Relaxed structures from a DFT study of NbCl5 adsorbed on fluorinated monoclinic HfO2(-111), with 18.3 F per nm²

They can include metastable forms and reference structures, such as a clean host or a free molecule. Learned potentials proposed many of the starting structures, and made any amorphous part.

A slab (Cl5F48Hf36NbO48), relaxed in r2SCAN+rVV10 with the first 48 atoms held:
138
Lattice="11.8704 0 0 -4.9449 11.0328 0 0 0 32" pbc="T T F"
F 9.338 1.95 5.002
F 3.736 5.632 5
F -1.868 9.308 5
F 0.893 5.012 5.549
F 6.496 1.331 5.55
F 7.156 8.689 5.55
F 2.478 2.905 5.79
F 8.741 6.584 5.793
F 3.136 10.257 5.793
F -0.059 2.375 5.91
F 6.208 6.051 5.912
F 0.603 9.726 5.913
F 7.902 3.656 6.112
F 2.297 7.333 6.113
F -3.308 11.009 6.113
F 10.588 0.273 6.436
F 4.982 3.952 6.436
F -0.624 7.63 6.437
O 4.238 0.622 6.831
Hf 9.644 2.478 6.787
O -1.368 4.301 6.831
Hf 4.039 6.155 6.787
O 4.898 7.978 6.832
Hf -1.566 9.832 6.787
Hf 6.326 0.195 7.047
Hf 0.721 3.875 7.045
Hf 6.986 7.552 7.046
Hf 3.796 2.488 7.232
Hf -1.809 6.166 7.234
Hf 4.457 9.844 7.234
F 8.348 0.873 7.5
F 2.743 4.551 7.499
F -2.862 8.229 7.502
Hf 0.484 0.349 7.714
Hf 6.749 4.027 7.713
Hf 1.143 7.705 7.713
F 1.806 2.053 7.871
O 5.873 2.157 7.941
F 8.072 5.729 7.873
O 0.267 5.835 7.941
F 2.467 9.407 7.875
O 6.533 9.512 7.942
O -0.677 2.062 8.205
O 5.588 5.74 8.205
O -0.017 9.419 8.206
O 8.494 3.226 8.455
O 2.889 6.904 8.455
O -2.716 10.583 8.455
O 3.812 2.934 9.165
O -1.803 6.596 9.212
O 4.472 10.278 9.157
O 6.63 0.196 9.469
O 0.998 3.922 9.515
O 7.252 7.493 9.485
O 0.195 0.275 9.797
O 6.481 3.931 9.813
O 0.889 7.612 9.814
Hf 5.492 1.966 10.084
Hf 6.198 9.305 10.066
O 4.232 0.399 10.184
Hf -0.139 5.696 10.161
Hf -0.272 2.333 10.294
O -1.411 4.117 10.268
Hf 5.988 5.986 10.297
O 4.863 7.766 10.252
Hf 0.358 9.662 10.267
Hf 8.534 3.474 10.499
Hf 2.939 7.154 10.498
Hf -2.695 10.813 10.495
O 9.653 1.68 10.585
O 4.032 5.368 10.569
O -1.548 9.035 10.562
Hf 8.368 0.114 10.684
Hf 2.747 3.794 10.723
Hf -2.861 7.495 10.83
O 1.75 1.864 10.962
O 2.397 9.219 11.032
O 8.012 5.489 11.062
O -3.933 9.265 11.136
O 7.242 1.883 11.333
O 1.656 5.628 11.397
O 4.419 2.802 11.624
O 5.068 10.13 11.608
O -1.108 6.611 11.766
O -0.163 2.743 12.33
O 6.045 6.394 12.371
O 0.362 9.866 12.385
O 2.847 0.218 12.478
O 8.905 3.622 12.599
O 3.289 7.422 12.647
F 0.097 0.251 12.756
O 2.403 3.631 12.891
F 6.368 3.733 12.921
O 3.097 10.983 12.879
O 8.604 7.215 12.956
Hf 1.517 1.724 13.08
Hf 2.17 9.168 13.106
Hf 7.771 5.368 13.161
F 0.862 7.446 13.395
F 6.455 8.818 13.377
F 5.561 1.304 13.465
Hf 5.2 10.701 13.498
Hf 7.658 1.974 13.595
Hf 4.419 3.29 13.598
F 0.032 5.061 13.575
Hf 2.11 5.648 13.639
O 4.134 5.23 13.76
Hf -1.294 7.074 13.807
O 9.69 1.552 13.915
Hf -0.811 10.678 13.874
Hf -1.282 3.375 13.982
Hf 4.998 7.056 13.974
O -1.795 8.986 14.173
F -2.265 5.309 14.277
F 4.079 9.15 14.328
F 3.248 1.776 14.395
F -3.221 10.93 14.641
F 0.44 2.288 14.691
F 6.497 5.746 14.717
F 1.073 9.755 14.713
F 7.972 3.604 14.782
F 3.09 7.016 15.027
Hf -3.888 9.008 14.957
F 7.408 1.039 15.242
F 6.316 10.436 15.183
F 5.349 3.11 15.274
F 1.912 4.688 15.274
F -0.362 6.803 15.462
F -3.075 7.288 15.467
F 6.173 7.944 15.523
F -1.323 3.55 15.867
F -0.815 11.013 15.917
Cl -3.503 9.581 17.285
Cl 2.353 1.726 17.416
Cl -0.309 8.937 17.832
Nb 3.776 0.019 17.97
Cl 5.65 1.187 18.299
Cl -1.895 10.85 20.1

A slab (Cl5F48Hf36NbO48), relaxed in r2SCAN+rVV10 with the first 48 atoms held:
138
Lattice="11.8704 0 0 -4.9449 11.0328 0 0 0 32" pbc="T T F"
F 9.338 1.95 5.002
F 3.736 5.632 5
F -1.868 9.308 5
F 0.893 5.012 5.549
F 6.496 1.331 5.55
F 7.156 8.689 5.55
F 2.478 2.905 5.79
F 8.741 6.584 5.793
F 3.136 10.257 5.793
F -0.059 2.375 5.91
F 6.208 6.051 5.912
F 0.603 9.726 5.913
F 7.902 3.656 6.112
F 2.297 7.333 6.113
F -3.308 11.009 6.113
F 10.588 0.273 6.436
F 4.982 3.952 6.436
F -0.624 7.63 6.437
O 4.238 0.622 6.831
Hf 9.644 2.478 6.787
O -1.368 4.301 6.831
Hf 4.039 6.155 6.787
O 4.898 7.978 6.832
Hf -1.566 9.832 6.787
Hf 6.326 0.195 7.047
Hf 0.721 3.875 7.045
Hf 6.986 7.552 7.046
Hf 3.796 2.488 7.232
Hf -1.809 6.166 7.234
Hf 4.457 9.844 7.234
F 8.348 0.873 7.5
F 2.743 4.551 7.499
F -2.862 8.229 7.502
Hf 0.484 0.349 7.714
Hf 6.749 4.027 7.713
Hf 1.143 7.705 7.713
F 1.806 2.053 7.871
O 5.873 2.157 7.941
F 8.072 5.729 7.873
O 0.267 5.835 7.941
F 2.467 9.407 7.875
O 6.533 9.512 7.942
O -0.677 2.062 8.205
O 5.588 5.74 8.205
O -0.017 9.419 8.206
O 8.494 3.226 8.455
O 2.889 6.904 8.455
O -2.716 10.583 8.455
O 3.813 2.916 9.185
O -1.792 6.587 9.173
O 4.475 10.269 9.166
O 6.598 0.207 9.486
O 1.008 3.89 9.509
O 7.265 7.555 9.48
O 0.211 0.253 9.815
O 6.474 3.929 9.82
O 0.876 7.605 9.815
Hf 5.493 1.981 10.122
Hf -0.113 5.661 10.114
Hf 6.172 9.322 10.084
O 4.861 7.779 10.245
O 4.209 0.418 10.272
Hf -0.285 2.328 10.302
O -1.404 4.104 10.266
Hf 5.976 5.996 10.296
Hf 0.363 9.669 10.283
O 9.642 1.687 10.546
Hf 8.53 3.47 10.514
O 4.026 5.365 10.549
Hf 2.93 7.156 10.501
O -1.582 9.042 10.505
Hf -2.686 10.818 10.501
Hf 8.355 0.127 10.701
Hf 2.767 3.792 10.748
Hf -2.842 7.481 10.728
O 1.77 1.844 10.982
O 8.034 5.527 10.98
O 2.404 9.206 10.995
O 7.255 1.899 11.336
O -3.967 9.251 11.333
O 1.642 5.59 11.369
O 5.096 10.199 11.625
O 4.416 2.824 11.705
O -1.145 6.569 11.656
O -0.209 2.666 12.339
O 6.013 6.316 12.33
O 0.363 9.879 12.351
O 8.861 3.698 12.636
O 3.265 7.407 12.608
O -2.317 11.025 12.577
F 6.398 3.796 12.847
O 3.041 10.958 12.815
F 0.159 0.085 12.9
O 2.388 3.611 12.91
O -3.246 7.307 12.858
Hf 1.489 1.766 13.059
Hf 7.729 5.454 13.057
Hf 2.126 9.133 13.087
F 0.817 7.385 13.207
F 5.567 1.17 13.342
F 6.149 8.598 13.323
F -0.138 5.021 13.427
Hf 2.03 5.592 13.608
Hf 5.103 10.628 13.564
Hf 7.638 1.913 13.681
Hf 4.527 3.276 13.709
Hf -1.234 6.969 13.677
Hf -3.685 9.288 13.714
O 9.73 1.488 13.807
O 4.071 5.169 13.841
O -1.613 8.885 13.921
Hf -0.766 10.677 13.991
Hf -1.366 3.345 14.087
Hf 4.864 7.016 14.058
F 3.308 1.689 14.215
F -2.447 5.459 14.382
F 3.894 9.168 14.373
F 0.379 2.157 14.685
F 6.574 5.777 14.678
F 0.983 9.629 14.708
F 6.133 2.814 14.895
F 2.802 7.011 14.918
F -2.87 10.751 14.889
F 8.526 3.245 14.987
F 6.465 10.256 14.992
F 7.625 0.682 15.16
F 1.562 4.728 15.21
F 8.05 8.133 15.216
F -0.351 6.832 15.364
F 5.241 7.548 15.826
F 4.469 0.324 15.885
F -1.015 3.843 15.867
Cl 3.893 3.434 16.366
Cl 1.892 1.14 17.42
Cl 6.397 1.78 17.727
Nb 4.145 1.369 17.846
Cl -0.576 10.303 18.681
Cl 3.848 2.519 19.756
